Relaxed structures from a DFT study of an adatom of W on free-standing monolayer 2H-WS2

They can include metastable forms and reference structures, such as a clean host or a free molecule. Learned potentials proposed many of the starting structures, and made any amorphous part.

A slab (S72W37, charge +2, net moment 4 μB), relaxed in r2SCAN+rVV10:
109
Lattice="19.0199 0 0 -9.5099 16.4717 0 0 0 19" pbc="T T F"
S 6.334 1.833 7.243
S 9.506 1.832 7.227
S 12.678 1.832 7.237
S -1.59 4.574 7.249
S 4.753 4.57 7.244
S 7.921 4.575 7.228
S 11.09 4.576 7.224
S 14.26 4.575 7.233
S -3.172 7.322 7.225
S 0.003 7.315 7.234
S 3.173 7.319 7.233
S 6.34 7.318 7.23
S 9.507 7.319 7.225
S 12.676 7.32 7.222
S -4.756 10.065 7.224
S -1.583 10.067 7.223
S 1.591 10.068 7.228
S 4.761 10.069 7.234
S 7.926 10.066 7.239
S 11.09 10.065 7.233
S -6.344 12.809 7.245
S -3.173 12.815 7.231
S 0.005 12.815 7.226
S 3.185 12.819 7.24
S -1.586 15.56 7.23
S 1.59 15.56 7.232
S 0 1.828 7.3
S 3.167 1.828 7.269
S 15.842 1.828 7.254
S 1.588 4.567 7.259
S 6.356 12.82 7.261
S 9.505 12.808 7.256
S -7.93 15.56 7.298
S -4.762 15.563 7.255
S 4.769 15.566 7.26
S 7.938 15.565 7.314
W 3.188 0.002 8.846
W 6.349 0.002 8.806
W 9.511 0.003 8.793
W 12.672 0.006 8.806
W 15.837 0.021 8.846
W 4.761 2.749 8.821
W 7.926 2.748 8.796
W 11.088 2.75 8.793
W 1.606 2.757 8.847
W 14.251 2.754 8.81
W 17.394 2.76 8.827
W -0.002 5.495 8.811
W 3.177 5.499 8.808
W 6.343 5.491 8.798
W 9.508 5.49 8.789
W 12.672 5.493 8.789
W 15.839 5.501 8.798
W -1.586 8.238 8.789
W 1.588 8.239 8.794
W 4.759 8.236 8.796
W 7.925 8.23 8.795
W 11.093 8.23 8.79
W 14.262 8.235 8.786
W -3.168 10.979 8.788
W 0.002 10.983 8.788
W 3.174 10.982 8.797
W 6.342 10.973 8.808
W 9.511 10.968 8.812
W 12.683 10.969 8.797
W -4.752 13.722 8.807
W -1.581 13.727 8.791
W 1.588 13.729 8.795
W 4.76 13.73 8.819
W 7.939 13.707 8.844
W 11.094 13.692 8.825
W 0.009 0.005 8.858
S 3.195 1.839 10.4
S 6.357 1.832 10.371
S 9.509 1.832 10.358
S 12.66 1.839 10.366
S -0.025 1.91 10.401
S 15.815 1.856 10.395
S -1.605 4.612 10.374
S 1.595 4.614 10.382
S 4.766 4.589 10.373
S 7.929 4.578 10.359
S 11.089 4.58 10.355
S 14.249 4.593 10.363
S -3.175 7.333 10.355
S -0.002 7.335 10.361
S 3.174 7.334 10.363
S 6.342 7.32 10.36
S 9.511 7.315 10.356
S 12.678 7.321 10.353
S 7.923 10.047 10.369
S 11.103 10.047 10.363
S -4.748 10.058 10.354
S -1.583 10.068 10.351
S 1.584 10.07 10.356
S 4.751 10.06 10.364
S -6.318 12.78 10.373
S -3.159 12.803 10.358
S 0.002 12.81 10.354
S 3.164 12.809 10.366
S 6.327 12.785 10.386
S 9.52 12.775 10.395
S -7.86 15.492 10.421
S -4.717 15.544 10.38
S -1.573 15.553 10.36
S 1.576 15.557 10.361
S 4.721 15.559 10.385
S 7.83 15.507 10.483
W 19 0.03 11.778

A slab (S72W37, charge +2, net moment 4 μB), relaxed in rev-vdW-DF2:
109
Lattice="19.0394 0 0 -9.5197 16.4886 0 0 0 19" pbc="T T F"
S 6.339 1.835 7.248
S 9.516 1.835 7.232
S 12.691 1.835 7.241
S 4.758 4.574 7.249
S 7.929 4.579 7.232
S 11.101 4.58 7.228
S 14.274 4.579 7.236
S -3.176 7.329 7.229
S 0.001 7.324 7.238
S 3.175 7.327 7.237
S 6.346 7.325 7.233
S 9.516 7.326 7.228
S 12.688 7.327 7.226
S -4.762 10.075 7.228
S -1.585 10.078 7.228
S 1.592 10.079 7.232
S 4.765 10.079 7.238
S 7.934 10.075 7.242
S 11.101 10.073 7.237
S -3.178 12.83 7.237
S 0.004 12.829 7.232
S 3.187 12.833 7.245
S -1.588 15.577 7.236
S 1.591 15.577 7.237
S -0.001 1.829 7.303
S 3.169 1.831 7.275
S 15.857 1.83 7.258
S -1.592 4.58 7.251
S 1.589 4.571 7.263
S -6.351 12.821 7.251
S 6.362 12.833 7.264
S 9.512 12.819 7.258
S -7.938 15.575 7.304
S -4.768 15.58 7.262
S 4.774 15.583 7.263
S 7.949 15.583 7.319
W 6.356 0.003 8.824
W 9.52 0.004 8.811
W 12.686 0.007 8.823
W 4.765 2.752 8.839
W 7.934 2.752 8.814
W 11.099 2.753 8.81
W 14.266 2.757 8.828
W 17.414 2.763 8.841
W -0.004 5.501 8.827
W 3.179 5.505 8.825
W 6.349 5.497 8.815
W 9.517 5.496 8.806
W 12.685 5.498 8.806
W 15.854 5.506 8.814
W -1.589 8.247 8.806
W 1.588 8.247 8.811
W 4.763 8.244 8.812
W 7.933 8.237 8.811
W 11.103 8.237 8.807
W 14.275 8.243 8.803
W -3.173 10.99 8.806
W 0.002 10.994 8.805
W 3.177 10.994 8.813
W 6.348 10.984 8.824
W 9.52 10.977 8.828
W 12.695 10.979 8.814
W -4.759 13.737 8.826
W -1.584 13.742 8.81
W 1.589 13.744 8.813
W 4.766 13.745 8.835
W 11.099 13.701 8.841
W 0.013 0.008 8.876
W 3.191 0.006 8.866
W 15.855 0.021 8.861
W 1.6 2.762 8.866
W 7.945 13.722 8.861
S 3.194 1.845 10.43
S 6.364 1.835 10.402
S 9.519 1.835 10.389
S 12.673 1.841 10.397
S -0.028 1.924 10.445
S 15.834 1.857 10.423
S -1.607 4.616 10.404
S 1.595 4.622 10.413
S 4.77 4.595 10.403
S 7.937 4.583 10.389
S 11.1 4.584 10.385
S 14.264 4.598 10.393
S -3.179 7.34 10.385
S -0.003 7.343 10.39
S 3.176 7.342 10.392
S 6.347 7.328 10.39
S 9.52 7.322 10.386
S 12.69 7.328 10.382
S -4.753 10.067 10.384
S -1.585 10.078 10.382
S 1.585 10.08 10.385
S 4.755 10.07 10.393
S 7.93 10.056 10.397
S 11.113 10.055 10.393
S -6.327 12.791 10.403
S -3.163 12.816 10.389
S 0.001 12.823 10.385
S 3.168 12.823 10.395
S 6.332 12.796 10.416
S 9.525 12.785 10.424
S -7.869 15.504 10.444
S -4.721 15.561 10.412
S -1.574 15.569 10.391
S 1.578 15.573 10.392
S 4.727 15.576 10.415
S 7.83 15.515 10.524
W 0.003 0.003 11.774

A slab (S162W82, charge +2, net moment 4 μB), relaxed in r2SCAN+rVV10:
244
Lattice="28.5298 0 0 -14.2649 24.7075 0 0 0 19" pbc="T T F"
S 9.504 1.833 7.237
S 12.676 1.832 7.222
S 15.849 1.832 7.22
S 19.02 1.831 7.232
S 7.921 4.574 7.244
S 11.09 4.576 7.225
S 14.261 4.576 7.216
S 17.432 4.575 7.218
S 20.602 4.575 7.231
S -3.172 7.319 7.237
S 3.172 7.314 7.25
S 6.339 7.315 7.24
S 9.507 7.318 7.227
S 12.676 7.32 7.216
S 15.846 7.32 7.211
S 19.016 7.32 7.214
S 22.186 7.319 7.224
S -4.756 10.064 7.215
S -1.584 10.061 7.224
S 1.587 10.059 7.23
S 4.757 10.062 7.23
S 7.925 10.063 7.225
S 11.092 10.064 7.218
S 14.261 10.064 7.212
S 17.431 10.065 7.209
S 20.602 10.065 7.21
S -6.342 12.811 7.208
S -3.169 12.81 7.21
S 0.003 12.808 7.215
S 3.174 12.809 7.22
S 6.343 12.811 7.223
S 9.51 12.811 7.223
S 12.678 12.81 7.22
S 15.846 12.81 7.215
S 19.016 12.81 7.21
S -7.928 15.557 7.214
S -4.756 15.558 7.209
S -1.583 15.557 7.21
S 1.59 15.558 7.215
S 4.762 15.559 7.223
S 7.93 15.559 7.231
S 11.096 15.557 7.235
S 14.262 15.555 7.232
S 17.431 15.555 7.224
S -9.514 18.301 7.235
S -6.344 18.305 7.221
S -3.171 18.305 7.213
S 0.004 18.305 7.214
S 3.179 18.306 7.222
S 6.351 18.309 7.237
S -7.933 21.053 7.246
S -4.76 21.052 7.226
S -1.585 21.051 7.217
S 1.591 21.051 7.221
S 4.767 21.053 7.236
S -6.346 23.798 7.246
S -3.173 23.797 7.226
S 0.001 23.796 7.22
S 3.174 23.795 7.228
S 0 1.829 7.328
S 3.167 1.829 7.301
S 6.332 1.833 7.268
S 22.19 1.832 7.259
S 25.351 1.828 7.283
S -1.59 4.574 7.274
S 1.588 4.565 7.287
S 4.753 4.568 7.27
S 23.77 4.573 7.252
S 0.001 7.311 7.251
S 9.518 18.307 7.252
S 12.681 18.303 7.261
S 15.844 18.3 7.253
S -11.1 21.044 7.27
S 14.259 21.042 7.284
S 7.943 21.057 7.264
S 11.112 21.056 7.292
S -12.684 23.794 7.326
S -9.518 23.8 7.282
S 6.348 23.796 7.25
S 9.525 23.802 7.29
S 12.689 23.798 7.343
W 6.352 0.001 8.828
W 9.515 0.002 8.799
W 12.681 0.002 8.785
W 15.848 0.003 8.785
W 19.015 0.004 8.799
W 22.178 0.008 8.829
W 4.763 2.75 8.849
W 7.932 2.749 8.813
W 11.097 2.748 8.791
W 14.263 2.748 8.782
W 17.429 2.749 8.786
W 20.593 2.753 8.804
W 23.758 2.757 8.834
W -0.004 5.497 8.834
W 3.177 5.501 8.832
W 6.346 5.494 8.815
W 9.513 5.493 8.795
W 12.68 5.492 8.782
W 15.846 5.493 8.778
W 19.012 5.495 8.784
W 22.177 5.499 8.798
W 25.346 5.505 8.817
W -1.59 8.241 8.799
W 1.586 8.24 8.806
W 4.76 8.24 8.803
W 7.928 8.237 8.794
W 11.096 8.236 8.783
W 14.263 8.235 8.776
W 17.43 8.237 8.774
W 20.597 8.24 8.778
W 23.767 8.242 8.788
W -3.173 10.983 8.778
W 0 10.983 8.785
W 3.172 10.983 8.789
W 6.343 10.982 8.788
W 9.511 10.979 8.785
W 12.679 10.978 8.78
W 15.848 10.978 8.774
W 19.016 10.98 8.772
W 22.186 10.983 8.773
W -4.756 13.726 8.771
W -1.585 13.727 8.773
W 1.587 13.727 8.779
W 4.757 13.727 8.784
W 7.927 13.724 8.788
W 11.095 13.72 8.789
W 14.264 13.718 8.786
W 17.434 13.719 8.779
W 20.604 13.723 8.773
W -6.34 16.469 8.777
W -3.169 16.472 8.772
W 0.002 16.473 8.774
W 3.173 16.473 8.782
W 6.343 16.472 8.793
W 9.511 16.466 8.802
W 12.68 16.46 8.806
W 15.851 16.458 8.799
W 19.021 16.462 8.787
W -7.923 19.211 8.796
W -4.754 19.216 8.782
W -1.583 19.218 8.776
W 1.587 19.219 8.781
W 4.758 19.219 8.794
W 7.928 19.217 8.814
W 11.096 19.205 8.831
W 14.266 19.198 8.835
W 17.44 19.199 8.815
W -9.506 21.955 8.829
W -6.336 21.961 8.802
W -3.168 21.963 8.785
W 0.001 21.964 8.781
W 3.171 21.965 8.79
W 6.341 21.966 8.812
W 9.514 21.965 8.847
W 0.008 0.004 8.879
W 3.19 0.002 8.875
W 25.346 0.025 8.875
W 1.602 2.759 8.877
W 26.905 2.763 8.855
W 12.696 21.94 8.875
W 15.849 21.923 8.852
S 12.685 1.832 10.349
S 15.844 1.833 10.348
S 14.265 4.579 10.344
S 17.425 4.582 10.346
S 12.683 7.322 10.344
S 15.847 7.323 10.339
S 19.011 7.328 10.342
S -4.762 10.078 10.342
S -1.59 10.08 10.35
S 11.098 10.065 10.346
S 14.266 10.063 10.34
S 17.433 10.065 10.337
S 20.599 10.071 10.337
S -6.34 12.812 10.335
S -3.172 12.816 10.336
S -0.002 12.818 10.341
S 3.169 12.817 10.346
S 6.34 12.812 10.35
S 12.681 12.801 10.348
S 15.852 12.801 10.343
S 19.021 12.805 10.337
S -7.919 15.546 10.341
S -4.752 15.554 10.335
S -1.585 15.557 10.335
S 1.583 15.558 10.34
S 4.752 15.556 10.348
S -6.331 18.292 10.347
S -3.166 18.298 10.339
S 0 18.301 10.339
S 3.166 18.301 10.348
S -1.581 21.045 10.343
S 1.582 21.046 10.346
S 0 23.792 10.346
S 3.195 1.84 10.427
S 6.367 1.833 10.392
S 9.526 1.831 10.364
S 19.002 1.837 10.36
S 22.159 1.844 10.385
S -0.029 1.912 10.431
S 25.322 1.861 10.42
S -1.609 4.619 10.397
S 1.594 4.62 10.407
S 4.772 4.596 10.394
S 7.94 4.584 10.372
S 11.103 4.579 10.353
S 20.586 4.589 10.359
S 23.75 4.603 10.379
S -3.184 7.346 10.364
S -0.005 7.345 10.375
S 3.177 7.345 10.376
S 6.35 7.333 10.367
S 9.518 7.326 10.354
S 22.176 7.337 10.351
S 1.584 10.08 10.356
S 4.758 10.077 10.356
S 7.929 10.07 10.352
S 9.51 12.806 10.351
S 7.921 15.548 10.357
S 11.093 15.539 10.362
S 14.268 15.535 10.361
S 17.442 15.538 10.351
S -9.495 18.279 10.362
S 6.334 18.296 10.362
S 9.501 18.283 10.379
S 12.677 18.27 10.387
S 15.862 18.269 10.379
S -11.069 21.008 10.395
S -7.907 21.031 10.371
S -4.744 21.04 10.352
S 4.746 21.046 10.361
S 7.912 21.041 10.386
S 11.08 21.014 10.412
S 14.277 21.003 10.421
S -12.617 23.725 10.442
S -9.467 23.777 10.404
S -6.316 23.786 10.372
S -3.16 23.79 10.352
S 3.16 23.794 10.354
S 6.318 23.795 10.377
S 9.47 23.797 10.411
S 12.585 23.741 10.509
W 28.514 0.005 11.792

A slab (S72W37, charge +1, net moment 1 μB), relaxed in rev-vdW-DF2:
109
Lattice="19.0394 0 0 -9.5197 16.4886 0 0 0 19" pbc="T T F"
S 0 2.018 7.588
S 6.359 1.866 7.707
S 9.52 1.869 7.693
S 12.68 1.866 7.707
S 7.941 4.635 7.749
S 11.098 4.635 7.749
S -3.171 12.792 7.739
S 0 12.785 7.706
S 3.171 12.792 7.739
S -1.568 15.557 7.674
S 1.568 15.557 7.674
S 3.211 1.804 7.754
S 15.828 1.804 7.754
S -1.608 4.573 7.769
S 1.608 4.573 7.769
S 4.773 4.605 7.761
S 14.267 4.605 7.761
S -3.186 7.32 7.779
S 0 7.297 7.769
S 3.186 7.32 7.779
S 6.373 7.373 7.803
S 9.52 7.395 7.819
S 12.666 7.373 7.803
S -1.592 10.041 7.753
S 1.592 10.041 7.753
S -4.781 10.071 7.802
S 4.781 10.071 7.802
S -6.351 12.817 7.847
S 6.351 12.817 7.847
S -7.769 15.474 7.757
S 7.769 15.474 7.757
S -4.721 15.555 7.757
S 4.721 15.555 7.757
S 7.986 10.151 7.884
S 11.053 10.151 7.884
S 9.52 12.953 8.044
W 0 0.034 8.898
W 9.52 0.009 9.248
W 6.414 0.014 9.266
W 12.625 0.014 9.266
W 1.616 2.699 9.304
W 17.424 2.699 9.304
W 4.787 2.756 9.316
W 7.945 2.772 9.288
W 11.094 2.772 9.288
W 14.253 2.756 9.316
W 0 5.462 9.341
W 3.182 5.486 9.35
W 6.358 5.514 9.346
W 9.52 5.525 9.349
W 12.681 5.514 9.346
W 15.857 5.486 9.35
W -1.584 8.221 9.344
W 1.584 8.221 9.344
W -3.154 10.977 9.34
W 0 10.971 9.312
W 3.154 10.977 9.34
W -1.566 13.731 9.278
W 1.566 13.731 9.278
W -4.757 8.238 9.372
W 4.757 8.238 9.372
W 7.938 8.278 9.415
W 11.101 8.278 9.415
W -6.329 10.989 9.418
W 6.329 10.989 9.418
W -4.698 13.723 9.357
W 4.698 13.723 9.357
W -6.256 16.477 9.383
W 6.256 16.477 9.383
W 9.52 11.066 9.51
W -7.767 13.797 9.56
W 7.767 13.797 9.56
S 0 1.586 10.783
S 9.52 1.83 10.848
S -1.54 15.576 10.841
S 1.54 15.576 10.841
S 3.217 1.846 10.906
S 6.388 1.836 10.866
S 12.652 1.836 10.866
S 15.823 1.846 10.906
S -1.588 4.522 10.901
S 1.588 4.522 10.901
S 4.778 4.572 10.913
S 7.941 4.574 10.904
S 11.098 4.574 10.904
S 14.261 4.572 10.913
S -3.161 7.307 10.933
S 0 7.294 10.919
S 3.161 7.307 10.933
S -1.566 10.061 10.909
S 1.566 10.061 10.909
S -3.097 12.817 10.904
S 0 12.82 10.865
S 3.097 12.817 10.904
S -4.574 15.591 10.886
S 4.574 15.591 10.886
S 6.338 7.322 10.953
S 9.52 7.325 10.97
S 12.701 7.322 10.953
S -4.71 10.057 10.951
S 4.71 10.057 10.951
S 7.913 10.095 11.025
S 11.127 10.095 11.025
S -6.19 12.764 11.018
S 6.19 12.764 11.018
W 9.52 15.564 11.065
S 9.52 13.004 11.163
S -7.257 15.425 11.412
S 7.257 15.425 11.412

A slab (S162W82, charge +1, net moment 1 μB), relaxed in r2SCAN+rVV10:
244
Lattice="28.5298 0 0 -14.2649 24.7075 0 0 0 19" pbc="T T F"
S 0 2.002 7.605
S 0 23.788 7.643
S 6.361 1.848 7.703
S 9.527 1.848 7.668
S 12.687 1.848 7.653
S 15.843 1.848 7.653
S 19.003 1.848 7.668
S 22.168 1.848 7.703
S 4.759 4.583 7.747
S 7.933 4.603 7.707
S 11.101 4.608 7.686
S 14.265 4.609 7.68
S 17.428 4.608 7.686
S 20.597 4.603 7.707
S 23.771 4.583 7.747
S 6.341 7.334 7.746
S 22.188 7.334 7.746
S 9.515 7.353 7.727
S 12.683 7.361 7.72
S 15.847 7.361 7.72
S 19.015 7.353 7.727
S 0 12.779 7.747
S -4.763 15.535 7.741
S -1.587 15.524 7.722
S 1.587 15.524 7.722
S 4.763 15.535 7.741
S -6.346 18.28 7.74
S -3.17 18.271 7.7
S 0 18.269 7.688
S 3.17 18.271 7.7
S 6.346 18.28 7.74
S -7.912 21.023 7.747
S -4.74 21.021 7.685
S -1.579 21.023 7.661
S 1.579 21.023 7.661
S 4.74 21.021 7.685
S 7.912 21.023 7.747
S -6.298 23.777 7.676
S -3.149 23.786 7.65
S 3.149 23.786 7.65
S 6.298 23.777 7.676
S 3.212 1.795 7.764
S 25.318 1.796 7.764
S -1.603 4.561 7.777
S 1.603 4.561 7.776
S -3.17 7.307 7.771
S 0 7.289 7.779
S 3.17 7.307 7.77
S -1.585 10.038 7.767
S 1.585 10.038 7.767
S -4.757 10.057 7.762
S 4.757 10.057 7.762
S 7.933 10.084 7.758
S 11.103 10.103 7.762
S 14.265 10.11 7.765
S 17.427 10.103 7.762
S 20.597 10.084 7.759
S -6.35 12.807 7.764
S -3.173 12.787 7.751
S 3.173 12.787 7.751
S 6.35 12.807 7.764
S 9.529 12.837 7.788
S 19.001 12.837 7.788
S 12.69 12.856 7.809
S 15.84 12.856 7.809
S -7.944 15.556 7.781
S 7.944 15.556 7.781
S 11.127 15.596 7.838
S 17.403 15.596 7.838
S -9.532 18.302 7.818
S 9.532 18.302 7.818
S -12.51 23.694 7.789
S 12.51 23.694 7.789
S -9.456 23.773 7.771
S 9.456 23.773 7.771
S 14.265 15.612 7.869
S 12.733 18.372 7.919
S 15.796 18.372 7.919
S -11.093 21.04 7.872
S 11.093 21.04 7.872
S 14.265 21.17 8.072
W 0 0.025 8.909
W 9.554 0.005 9.223
W 12.693 0.005 9.209
W 15.836 0.005 9.209
W 18.976 0.005 9.223
W 11.113 2.759 9.229
W 14.265 2.759 9.222
W 17.417 2.759 9.229
W -1.578 19.205 9.244
W 1.578 19.205 9.244
W -3.146 21.957 9.225
W 0 21.957 9.215
W 3.146 21.957 9.225
W 6.432 0.01 9.26
W 22.098 0.01 9.26
W 1.62 2.693 9.303
W 4.795 2.748 9.301
W 23.735 2.748 9.301
W 26.909 2.693 9.304
W 7.959 2.759 9.252
W 20.571 2.759 9.253
W 0 5.454 9.337
W 3.184 5.477 9.332
W 6.359 5.495 9.295
W 9.525 5.505 9.268
W 12.685 5.508 9.257
W 15.844 5.508 9.257
W 19.005 5.505 9.268
W 22.171 5.495 9.296
W 25.346 5.477 9.332
W -1.586 8.212 9.336
W 1.586 8.212 9.336
W 4.76 8.227 9.324
W 7.933 8.243 9.307
W 20.597 8.243 9.307
W 23.77 8.227 9.324
W 11.101 8.252 9.299
W 14.265 8.255 9.298
W 17.429 8.252 9.299
W -3.169 10.965 9.323
W 0 10.96 9.323
W 3.169 10.965 9.323
W 6.341 10.977 9.324
W 9.514 10.992 9.332
W 12.682 11.001 9.342
W 15.848 11.001 9.342
W 19.016 10.992 9.332
W 22.188 10.977 9.325
W -7.923 13.726 9.34
W -4.751 13.714 9.315
W -1.583 13.708 9.302
W 1.583 13.708 9.302
W 4.751 13.714 9.314
W 7.923 13.726 9.34
W -6.329 16.462 9.317
W -3.163 16.457 9.283
W 0 16.455 9.272
W 3.163 16.457 9.283
W 6.329 16.462 9.316
W -7.892 19.209 9.331
W -4.734 19.205 9.27
W 4.734 19.205 9.269
W 7.892 19.209 9.331
W -6.291 21.956 9.263
W 6.291 21.956 9.263
W 11.098 13.745 9.375
W 17.432 13.745 9.375
W 14.265 13.751 9.395
W -9.5 16.471 9.375
W 9.5 16.471 9.374
W 12.682 16.506 9.443
W 15.848 16.506 9.443
W -11.07 19.217 9.43
W 11.07 19.217 9.43
W -9.432 21.948 9.359
W 9.432 21.948 9.359
W -10.984 24.7 9.387
W 10.984 24.7 9.387
W 14.265 19.291 9.531
W -12.509 22.017 9.569
W 12.509 22.017 9.569
S 0 1.581 10.768
S 6.41 1.839 10.834
S 9.552 1.832 10.796
S 12.694 1.83 10.782
S 15.836 1.83 10.782
S 18.978 1.832 10.796
S 22.119 1.839 10.834
S 7.96 4.573 10.835
S 11.113 4.573 10.813
S 14.265 4.572 10.807
S 17.417 4.572 10.814
S 20.57 4.573 10.835
S 12.685 7.316 10.847
S 15.845 7.316 10.847
S -1.577 15.552 10.849
S 1.577 15.552 10.848
S -3.144 18.301 10.828
S 0 18.301 10.816
S 3.144 18.301 10.828
S -4.7 21.049 10.815
S -1.568 21.049 10.791
S 1.568 21.049 10.791
S 4.7 21.049 10.815
S -6.248 23.798 10.811
S -3.132 23.795 10.782
S 0 23.794 10.774
S 3.132 23.795 10.782
S 6.248 23.798 10.811
S 3.231 1.85 10.889
S 25.299 1.85 10.889
S -1.594 4.52 10.88
S 1.594 4.52 10.88
S 4.793 4.572 10.873
S 23.736 4.572 10.873
S -3.18 7.305 10.895
S 0 7.288 10.899
S 3.18 7.305 10.895
S 6.359 7.314 10.872
S 9.524 7.316 10.854
S 19.006 7.316 10.854
S 22.171 7.314 10.872
S -4.757 10.056 10.887
S -1.585 10.051 10.89
S 1.585 10.051 10.89
S 4.757 10.056 10.887
S 7.928 10.06 10.884
S 11.096 10.061 10.888
S 14.265 10.061 10.891
S 17.434 10.062 10.888
S 20.602 10.06 10.884
S -6.328 12.804 10.89
S -3.163 12.803 10.876
S 0 12.802 10.872
S 3.163 12.803 10.876
S 6.328 12.804 10.889
S 9.499 12.808 10.912
S 12.674 12.809 10.934
S 15.855 12.809 10.935
S 19.031 12.808 10.912
S -7.891 15.55 10.907
S 7.891 15.55 10.907
S -4.732 15.552 10.867
S 4.732 15.552 10.867
S -9.44 18.29 10.939
S -6.288 18.298 10.869
S 6.288 18.298 10.868
S 9.44 18.29 10.939
S -7.818 21.045 10.882
S 7.818 21.045 10.882
S -9.301 23.814 10.875
S 9.301 23.814 10.875
S 11.07 15.559 10.96
S 14.265 15.56 10.991
S 17.459 15.559 10.96
S 12.652 18.328 11.032
S 15.877 18.328 11.032
S -10.925 20.993 11.01
S 10.925 20.993 11.01
W 14.265 23.79 11.067
S 14.265 21.235 11.168
S -12.004 23.654 11.395
S 12.004 23.654 11.394

A slab (S72W37), relaxed in rev-vdW-DF2:
109
Lattice="19.0394 0 0 -9.5197 16.4886 0 0 0 19" pbc="T T F"
S 0 2.061 7.585
S 6.362 1.865 7.739
S 9.52 1.869 7.726
S 12.678 1.865 7.739
S 0 12.782 7.737
S -1.567 15.554 7.707
S 1.567 15.554 7.707
S 3.217 1.801 7.779
S 15.822 1.801 7.778
S -1.614 4.585 7.788
S 1.613 4.585 7.788
S 4.776 4.609 7.789
S 7.943 4.638 7.783
S 11.097 4.638 7.783
S 14.263 4.609 7.789
S -3.187 7.324 7.807
S 0 7.302 7.794
S 3.187 7.324 7.808
S 6.376 7.378 7.839
S 12.664 7.379 7.839
S -1.592 10.041 7.784
S 1.592 10.041 7.784
S -4.779 10.07 7.84
S 4.779 10.07 7.84
S -3.167 12.789 7.774
S 3.167 12.789 7.774
S -7.761 15.465 7.814
S -4.715 15.547 7.794
S 4.715 15.547 7.794
S 7.761 15.464 7.814
S 9.52 7.402 7.86
S 7.987 10.162 7.933
S 11.053 10.162 7.933
S -6.343 12.81 7.891
S 6.343 12.81 7.891
S 9.52 12.985 8.121
W 0 0.077 8.898
W 6.417 0.012 9.299
W 9.52 0.008 9.281
W 12.622 0.012 9.299
W 1.612 2.706 9.313
W 17.427 2.706 9.312
W 4.786 2.759 9.342
W 7.945 2.773 9.32
W 11.094 2.773 9.32
W 14.253 2.759 9.342
W 0 10.968 9.343
W -1.562 13.727 9.311
W 1.562 13.727 9.311
W 0 5.465 9.36
W 3.183 5.49 9.375
W 6.358 5.517 9.378
W 9.52 5.528 9.384
W 12.681 5.517 9.378
W 15.856 5.49 9.375
W -4.753 8.236 9.406
W -1.583 8.22 9.373
W 1.583 8.22 9.373
W 4.753 8.236 9.406
W -3.148 10.974 9.375
W 3.148 10.974 9.375
W -4.687 13.713 9.399
W 4.687 13.713 9.399
W -6.239 16.481 9.418
W 6.239 16.481 9.418
W 7.937 8.283 9.455
W 11.102 8.283 9.455
W -6.317 10.986 9.463
W 6.316 10.986 9.463
W 9.52 11.08 9.559
W -7.72 13.782 9.638
W 7.72 13.782 9.638
S 0 1.573 10.788
S 6.385 1.838 10.895
S 9.52 1.831 10.879
S 12.655 1.838 10.894
S 3.212 1.853 10.93
S 15.828 1.853 10.93
S -1.586 4.519 10.918
S 1.585 4.519 10.918
S 4.775 4.573 10.94
S 7.94 4.575 10.936
S 11.099 4.575 10.936
S 14.264 4.573 10.94
S 0 7.29 10.945
S -1.562 10.055 10.941
S 1.562 10.055 10.941
S -3.083 12.812 10.941
S 0 12.817 10.899
S 3.083 12.812 10.941
S -4.567 15.591 10.924
S -1.538 15.575 10.873
S 1.538 15.575 10.873
S 4.567 15.591 10.924
S -3.155 7.304 10.963
S 3.155 7.304 10.963
S 6.336 7.322 10.988
S 9.52 7.327 11.007
S 12.704 7.322 10.988
S -4.698 10.048 10.99
S 4.698 10.048 10.99
W 9.52 15.539 11.02
S 7.91 10.097 11.068
S 11.13 10.097 11.068
S -6.15 12.743 11.08
S 6.15 12.743 11.08
S 9.52 13.008 11.205
S -7.253 15.415 11.415
S 7.253 15.415 11.415
